Relaxed structures from a DFT study of SiClN(CH3)2 adsorbed on Si-terminated PtSi(011) (axes b < a < c)

They can include metastable forms and reference structures, such as a clean host or a free molecule. Learned potentials proposed many of the starting structures, and made any amorphous part.

A slab (C2ClH6NPt48Si49), relaxed in rev-vdW-DF2 with the first 48 atoms held:
107
Lattice="13.2958 0 0 -5.9615 11.8844 0 0 0 25" pbc="T T F"
Si 6.135 1.099 6
Si 12.101 1.52 6
Si 1.321 4.07 6
Si 7.286 4.491 6
Si -3.494 7.041 6
Si 2.472 7.462 6
Si 4.988 10.012 6
Si -2.342 10.433 6
Pt 3.877 0.831 6.859
Pt 8.06 2.352 6.859
Pt -0.938 3.802 6.859
Pt 3.245 5.323 6.859
Pt 7.544 6.773 6.859
Pt -1.569 8.294 6.859
Pt 2.729 9.744 6.859
Pt 6.912 11.265 6.859
Pt 10.164 0.376 7.21
Pt 1.167 1.826 7.21
Pt 5.35 3.347 7.21
Pt 9.648 4.797 7.21
Pt 0.535 6.318 7.21
Pt 4.834 7.768 7.21
Pt -4.279 9.289 7.21
Pt 0.019 10.739 7.21
Si 7.906 0.108 8.069
Si 10.422 2.658 8.069
Si 3.091 3.079 8.069
Si 5.607 5.629 8.069
Si -1.723 6.051 8.069
Si 0.793 8.601 8.069
Si 6.758 9.022 8.069
Si -4.021 11.572 8.069
Si 4.608 0.151 9.099
Si 7.124 2.701 9.099
Si -0.206 3.122 9.099
Si 2.31 5.672 9.099
Si 8.275 6.093 9.099
Si -2.505 8.643 9.099
Si 3.461 9.065 9.099
Si 5.977 11.615 9.099
Pt 0.567 0.984 9.958
Pt 4.866 2.433 9.958
Pt 9.049 3.955 9.958
Pt 0.051 5.405 9.958
Pt 4.234 6.926 9.958
Pt 8.533 8.376 9.958
Pt -0.58 9.897 9.958
Pt 3.719 11.347 9.958
Pt 6.944 0.483 10.265
Pt 11.17 1.961 10.289
Pt 2.138 3.446 10.267
Pt 6.361 4.942 10.267
Pt -2.681 6.412 10.255
Pt 1.538 7.908 10.269
Pt 5.807 9.388 10.256
Pt -3.272 10.878 10.259
Si 2.832 1.301 11.124
Si 8.935 1.654 11.123
Si -1.975 4.273 11.129
Si 4.131 4.601 11.127
Si 6.519 7.245 11.116
Si -0.71 7.58 11.119
Si 1.742 10.217 11.075
Si 7.794 10.553 11.128
Si -0.459 1.219 12.298
Si 5.519 1.659 12.268
Si 8.056 4.231 12.278
Si 0.686 4.587 12.293
Si 3.25 7.103 12.26
Si 9.202 7.615 12.3
Si -1.614 10.171 12.274
Si 4.378 10.55 12.287
Pt 1.533 2.422 13.041
Pt 5.719 3.962 13.044
Pt 10.03 5.445 13.041
Pt 0.878 6.88 13.044
Pt 5.229 8.348 13.012
Pt 0.426 11.347 12.996
Pt 10.492 0.944 13.11
Pt -3.911 9.91 13.073
Pt 3.576 0.442 13.207
Pt 7.819 1.976 13.206
Pt -1.279 3.369 13.208
Pt 3.003 4.858 13.206
Pt 7.247 6.377 13.203
Pt 2.478 9.233 13.184
Pt 6.681 10.817 13.209
Pt -1.772 7.886 13.261
Si 0.184 9.135 14.004
Si 1.283 0.189 14.18
Si 3.816 2.727 14.187
Si 9.759 3.197 14.198
Si -1.021 5.666 14.169
Si 4.96 6.1 14.168
Si 7.471 8.665 14.182
Si 2.589 11.772 14.194
Si 2.442 9.844 15.471
N 0.611 9.423 15.877
H -0.135 11.414 15.956
H 1.106 7.37 16.176
C -0.194 10.489 16.543
H -1.245 10.164 16.597
H -0.555 7.832 16.655
C 0.498 8.152 16.652
Cl 3.516 9.291 17.151
H 0.194 10.658 17.558
H 0.846 8.314 17.681

A slab (C2ClH6NPt48Si49), relaxed in rev-vdW-DF2 with the first 48 atoms held:
107
Lattice="13.2958 0 0 -5.9615 11.8844 0 0 0 25" pbc="T T F"
Si 6.135 1.099 6
Si 12.101 1.52 6
Si 1.321 4.07 6
Si 7.286 4.491 6
Si -3.494 7.041 6
Si 2.472 7.462 6
Si 4.988 10.012 6
Si -2.342 10.433 6
Pt 3.877 0.831 6.859
Pt 8.06 2.352 6.859
Pt -0.938 3.802 6.859
Pt 3.245 5.323 6.859
Pt 7.544 6.773 6.859
Pt -1.569 8.294 6.859
Pt 2.729 9.744 6.859
Pt 6.912 11.265 6.859
Pt 10.164 0.376 7.21
Pt 1.167 1.826 7.21
Pt 5.35 3.347 7.21
Pt 9.648 4.797 7.21
Pt 0.535 6.318 7.21
Pt 4.834 7.768 7.21
Pt -4.279 9.289 7.21
Pt 0.019 10.739 7.21
Si 7.906 0.108 8.069
Si 10.422 2.658 8.069
Si 3.091 3.079 8.069
Si 5.607 5.629 8.069
Si -1.723 6.051 8.069
Si 0.793 8.601 8.069
Si 6.758 9.022 8.069
Si -4.021 11.572 8.069
Si 4.608 0.151 9.099
Si 7.124 2.701 9.099
Si -0.206 3.122 9.099
Si 2.31 5.672 9.099
Si 8.275 6.093 9.099
Si -2.505 8.643 9.099
Si 3.461 9.065 9.099
Si 5.977 11.615 9.099
Pt 0.567 0.984 9.958
Pt 4.866 2.433 9.958
Pt 9.049 3.955 9.958
Pt 0.051 5.405 9.958
Pt 4.234 6.926 9.958
Pt 8.533 8.376 9.958
Pt -0.58 9.897 9.958
Pt 3.719 11.347 9.958
Pt 6.96 0.472 10.261
Pt 11.179 1.964 10.254
Pt 2.148 3.443 10.268
Pt 6.353 4.947 10.262
Pt -2.683 6.421 10.281
Pt 1.534 7.901 10.3
Pt 5.809 9.383 10.276
Pt -3.265 10.881 10.253
Si 2.87 1.292 11.122
Si 8.951 1.638 11.119
Si -1.983 4.27 11.078
Si 6.527 7.238 11.119
Si -0.725 7.64 11.096
Si 1.705 10.213 11.127
Si 7.811 10.541 11.129
Si 4.121 4.61 11.215
Si 0.799 4.586 12.233
Si -0.403 1.195 12.277
Si 5.561 1.658 12.278
Si 8.102 4.193 12.295
Si 3.29 7.18 12.256
Si 9.244 7.593 12.287
Si -1.554 10.149 12.297
Si 4.42 10.56 12.302
Pt 10.574 0.989 13.023
Pt 1.566 2.399 13.009
Pt 5.77 3.958 13.041
Pt -3.872 9.905 13.042
Pt 0.43 11.36 13.033
Pt -1.221 3.39 13.137
Pt 10.056 5.392 13.129
Pt 0.993 6.997 13.062
Pt 5.245 8.357 13.062
Pt 3.617 0.445 13.215
Pt 7.867 1.907 13.205
Pt 7.322 6.378 13.191
Pt -1.763 7.864 13.231
Pt 2.475 9.382 13.21
Pt 6.713 10.796 13.212
Pt 3.054 4.821 13.512
Si -0.936 5.669 13.973
Si 1.326 0.169 14.163
Si 9.805 3.121 14.186
Si 5.082 6.127 14.156
Si 7.544 8.671 14.212
Si 0.146 9.176 14.213
Si 2.708 11.659 14.183
Si 3.938 2.675 14.266
Si 1.699 5.971 15.076
H 0.374 3.338 15.592
N -0.048 5.429 15.69
C -0.073 4.06 16.287
H -0.606 7.41 16.293
H -1.113 3.767 16.494
C -0.666 6.38 16.671
H -1.724 6.106 16.804
Cl 2.449 6.955 16.755
H 0.501 4.076 17.227
H -0.136 6.314 17.629

A slab (C2ClH6NPt48Si49), relaxed in rev-vdW-DF2 with the first 48 atoms held:
107
Lattice="13.2958 0 0 -5.9615 11.8844 0 0 0 25" pbc="T T F"
Si 6.135 1.099 6
Si 12.101 1.52 6
Si 1.321 4.07 6
Si 7.286 4.491 6
Si -3.494 7.041 6
Si 2.472 7.462 6
Si 4.988 10.012 6
Si -2.342 10.433 6
Pt 3.877 0.831 6.859
Pt 8.06 2.352 6.859
Pt -0.938 3.802 6.859
Pt 3.245 5.323 6.859
Pt 7.544 6.773 6.859
Pt -1.569 8.294 6.859
Pt 2.729 9.744 6.859
Pt 6.912 11.265 6.859
Pt 10.164 0.376 7.21
Pt 1.167 1.826 7.21
Pt 5.35 3.347 7.21
Pt 9.648 4.797 7.21
Pt 0.535 6.318 7.21
Pt 4.834 7.768 7.21
Pt -4.279 9.289 7.21
Pt 0.019 10.739 7.21
Si 7.906 0.108 8.069
Si 10.422 2.658 8.069
Si 3.091 3.079 8.069
Si 5.607 5.629 8.069
Si -1.723 6.051 8.069
Si 0.793 8.601 8.069
Si 6.758 9.022 8.069
Si -4.021 11.572 8.069
Si 4.608 0.151 9.099
Si 7.124 2.701 9.099
Si -0.206 3.122 9.099
Si 2.31 5.672 9.099
Si 8.275 6.093 9.099
Si -2.505 8.643 9.099
Si 3.461 9.065 9.099
Si 5.977 11.615 9.099
Pt 0.567 0.984 9.958
Pt 4.866 2.433 9.958
Pt 9.049 3.955 9.958
Pt 0.051 5.405 9.958
Pt 4.234 6.926 9.958
Pt 8.533 8.376 9.958
Pt -0.58 9.897 9.958
Pt 3.719 11.347 9.958
Pt 6.96 0.468 10.259
Pt 11.177 1.964 10.255
Pt 2.114 3.439 10.319
Pt 6.356 4.927 10.284
Pt -2.675 6.422 10.269
Pt 1.548 7.912 10.269
Pt 5.806 9.384 10.256
Pt -3.274 10.869 10.27
Si 2.875 1.292 11.034
Si 8.951 1.637 11.13
Si -1.984 4.272 11.107
Si 4.12 4.631 11.112
Si 6.517 7.242 11.122
Si -0.682 7.581 11.125
Si 1.707 10.211 11.124
Si 7.78 10.558 11.123
Si -0.416 1.24 12.312
Si 5.572 1.619 12.261
Si 8.041 4.187 12.3
Si 0.694 4.69 12.257
Si 3.26 7.218 12.289
Si 9.193 7.566 12.286
Si -1.552 10.112 12.26
Si 4.402 10.588 12.299
Pt 10.02 5.404 13.043
Pt 5.245 8.423 13.036
Pt 0.407 11.336 13.045
Pt 3.56 0.413 13.113
Pt 10.554 0.996 13.061
Pt 1.507 2.576 13.112
Pt 5.703 3.912 13.12
Pt 0.93 6.95 13.063
Pt -3.882 9.841 13.056
Pt 7.849 1.899 13.221
Pt -1.258 3.43 13.188
Pt 3.043 4.961 13.201
Pt 7.232 6.344 13.199
Pt -1.78 7.843 13.21
Pt 2.445 9.359 13.212
Pt 6.733 10.847 13.256
Si 3.795 2.693 13.987
Si 1.399 0.01 14.208
Si 9.777 3.159 14.184
Si -0.997 5.707 14.184
Si 4.974 6.172 14.182
Si 7.487 8.631 14.182
Si 0.157 9.095 14.185
Si 2.685 11.637 14.187
Si 1.517 1.981 15.396
N 3.331 2.438 15.856
H 4.08 0.447 15.98
H 2.818 4.489 16.153
C 4.115 1.379 16.558
H 5.162 1.707 16.644
C 3.426 3.709 16.631
H 4.476 4.038 16.643
Cl 0.38 2.691 16.971
H 3.694 1.217 17.561
H 3.071 3.544 17.658

A slab (C2ClH6NPt48Si49), relaxed in rev-vdW-DF2 with the first 48 atoms held:
107
Lattice="13.2958 0 0 -5.9615 11.8844 0 0 0 25" pbc="T T F"
Si 6.135 1.099 6
Si 12.101 1.52 6
Si 1.321 4.07 6
Si 7.286 4.491 6
Si -3.494 7.041 6
Si 2.472 7.462 6
Si 4.988 10.012 6
Si -2.342 10.433 6
Pt 3.877 0.831 6.859
Pt 8.06 2.352 6.859
Pt -0.938 3.802 6.859
Pt 3.245 5.323 6.859
Pt 7.544 6.773 6.859
Pt -1.569 8.294 6.859
Pt 2.729 9.744 6.859
Pt 6.912 11.265 6.859
Pt 10.164 0.376 7.21
Pt 1.167 1.826 7.21
Pt 5.35 3.347 7.21
Pt 9.648 4.797 7.21
Pt 0.535 6.318 7.21
Pt 4.834 7.768 7.21
Pt -4.279 9.289 7.21
Pt 0.019 10.739 7.21
Si 7.906 0.108 8.069
Si 10.422 2.658 8.069
Si 3.091 3.079 8.069
Si 5.607 5.629 8.069
Si -1.723 6.051 8.069
Si 0.793 8.601 8.069
Si 6.758 9.022 8.069
Si -4.021 11.572 8.069
Si 4.608 0.151 9.099
Si 7.124 2.701 9.099
Si -0.206 3.122 9.099
Si 2.31 5.672 9.099
Si 8.275 6.093 9.099
Si -2.505 8.643 9.099
Si 3.461 9.065 9.099
Si 5.977 11.615 9.099
Pt 0.567 0.984 9.958
Pt 4.866 2.433 9.958
Pt 9.049 3.955 9.958
Pt 0.051 5.405 9.958
Pt 4.234 6.926 9.958
Pt 8.533 8.376 9.958
Pt -0.58 9.897 9.958
Pt 3.719 11.347 9.958
Pt 6.363 4.942 10.244
Pt -3.267 10.872 10.248
Pt 6.961 0.45 10.335
Pt 11.165 1.975 10.256
Pt 2.137 3.459 10.298
Pt -2.667 6.411 10.276
Pt 1.55 7.909 10.254
Pt 5.81 9.389 10.261
Si 2.823 1.297 11.075
Si -1.948 4.263 11.128
Si 4.122 4.647 11.122
Si 6.526 7.24 11.117
Si -0.667 7.567 11.136
Si 1.73 10.195 11.136
Si 7.802 10.553 11.116
Si 8.938 1.643 11.226
Si 5.598 1.613 12.155
Si -0.369 1.229 12.294
Si 8.121 4.147 12.308
Si 0.792 4.598 12.307
Si 3.262 7.176 12.303
Si 9.235 7.551 12.3
Si -1.547 10.088 12.282
Si 4.409 10.565 12.252
Pt 5.793 3.902 12.939
Pt 10.59 0.993 13.034
Pt 0.97 6.915 13.03
Pt 5.238 8.386 13.027
Pt -3.881 9.867 13.002
Pt 3.587 0.402 13.126
Pt 10.08 5.369 13.062
Pt 1.604 2.405 13.155
Pt -1.153 3.401 13.208
Pt 7.269 6.335 13.182
Pt -1.756 7.811 13.227
Pt 2.44 9.388 13.236
Pt 6.713 10.812 13.201
Pt 0.346 11.378 13.203
Pt 3.106 4.873 13.277
Pt 7.898 1.894 13.527
Si 3.951 2.678 13.995
Si 5.01 6.156 14.149
Si 1.312 0.127 14.157
Si 9.883 3.166 14.214
Si -0.923 5.689 14.224
Si 7.513 8.646 14.165
Si 0.178 9.033 14.197
Si 3.019 11.54 14.344
Si 6.305 1.016 15.072
N 4.81 2.14 15.643
H 6.09 3.84 15.812
H 3.547 0.464 16.056
C 5.346 3.307 16.418
C 3.836 1.414 16.523
H 2.939 2.039 16.652
H 4.517 3.989 16.66
Cl 6.773 0.221 16.957
H 5.809 2.941 17.344
H 4.298 1.218 17.498

A slab (C2ClH6NPt48Si49), relaxed in rev-vdW-DF2 with the first 48 atoms held:
107
Lattice="13.2958 0 0 -5.9615 11.8844 0 0 0 25" pbc="T T F"
Si 6.135 1.099 6
Si 12.101 1.52 6
Si 1.321 4.07 6
Si 7.286 4.491 6
Si -3.494 7.041 6
Si 2.472 7.462 6
Si 4.988 10.012 6
Si -2.342 10.433 6
Pt 3.877 0.831 6.859
Pt 8.06 2.352 6.859
Pt -0.938 3.802 6.859
Pt 3.245 5.323 6.859
Pt 7.544 6.773 6.859
Pt -1.569 8.294 6.859
Pt 2.729 9.744 6.859
Pt 6.912 11.265 6.859
Pt 10.164 0.376 7.21
Pt 1.167 1.826 7.21
Pt 5.35 3.347 7.21
Pt 9.648 4.797 7.21
Pt 0.535 6.318 7.21
Pt 4.834 7.768 7.21
Pt -4.279 9.289 7.21
Pt 0.019 10.739 7.21
Si 7.906 0.108 8.069
Si 10.422 2.658 8.069
Si 3.091 3.079 8.069
Si 5.607 5.629 8.069
Si -1.723 6.051 8.069
Si 0.793 8.601 8.069
Si 6.758 9.022 8.069
Si -4.021 11.572 8.069
Si 4.608 0.151 9.099
Si 7.124 2.701 9.099
Si -0.206 3.122 9.099
Si 2.31 5.672 9.099
Si 8.275 6.093 9.099
Si -2.505 8.643 9.099
Si 3.461 9.065 9.099
Si 5.977 11.615 9.099
Pt 0.567 0.984 9.958
Pt 4.866 2.433 9.958
Pt 9.049 3.955 9.958
Pt 0.051 5.405 9.958
Pt 4.234 6.926 9.958
Pt 8.533 8.376 9.958
Pt -0.58 9.897 9.958
Pt 3.719 11.347 9.958
Pt 6.952 0.46 10.258
Pt 11.185 1.968 10.273
Pt 2.138 3.445 10.268
Pt 6.356 4.941 10.259
Pt -2.684 6.409 10.28
Pt 1.545 7.907 10.256
Pt 5.802 9.382 10.258
Pt -3.266 10.886 10.264
Si 2.837 1.301 11.126
Si 8.921 1.667 11.067
Si -1.945 4.275 11.115
Si 4.122 4.616 11.12
Si 6.51 7.242 11.127
Si -0.687 7.582 11.129
Si 1.71 10.196 11.14
Si 7.803 10.543 11.125
Si -0.413 1.22 12.277
Si 5.488 1.635 12.265
Si 8.013 4.216 12.268
Si 0.73 4.638 12.282
Si 3.246 7.178 12.3
Si 9.206 7.575 12.296
Si -1.578 10.118 12.3
Si 4.423 10.53 12.261
Pt 10.547 0.971 12.989
Pt 5.692 3.96 13.024
Pt 0.93 6.942 13.041
Pt -3.898 9.888 13.044
Pt 0.41 11.316 13.027
Pt 1.541 2.44 13.05
Pt 10.008 5.359 13.096
Pt 5.227 8.366 13.062
Pt 3.574 0.414 13.201
Pt 7.77 1.922 13.203
Pt -1.196 3.418 13.212
Pt 3.019 4.881 13.206
Pt 7.246 6.373 13.215
Pt -1.799 7.812 13.215
Pt 6.709 10.814 13.21
Pt 2.468 9.357 13.271
Si 9.818 3.082 14.001
Si 0.149 9.085 14.147
Si 1.304 0.178 14.186
Si 3.8 2.711 14.166
Si -0.962 5.697 14.196
Si 4.962 6.113 14.186
Si 7.505 8.663 14.186
Si 2.804 11.607 14.182
Si 8.061 1.462 15.526
H 7.882 4.33 15.846
N 9.382 2.809 15.865
H 11.015 1.501 16.23
C 8.762 4.044 16.441
H 9.496 4.862 16.403
C 10.549 2.382 16.69
H 11.286 3.199 16.731
Cl 6.841 1.473 17.199
H 8.459 3.853 17.479
H 10.204 2.142 17.706
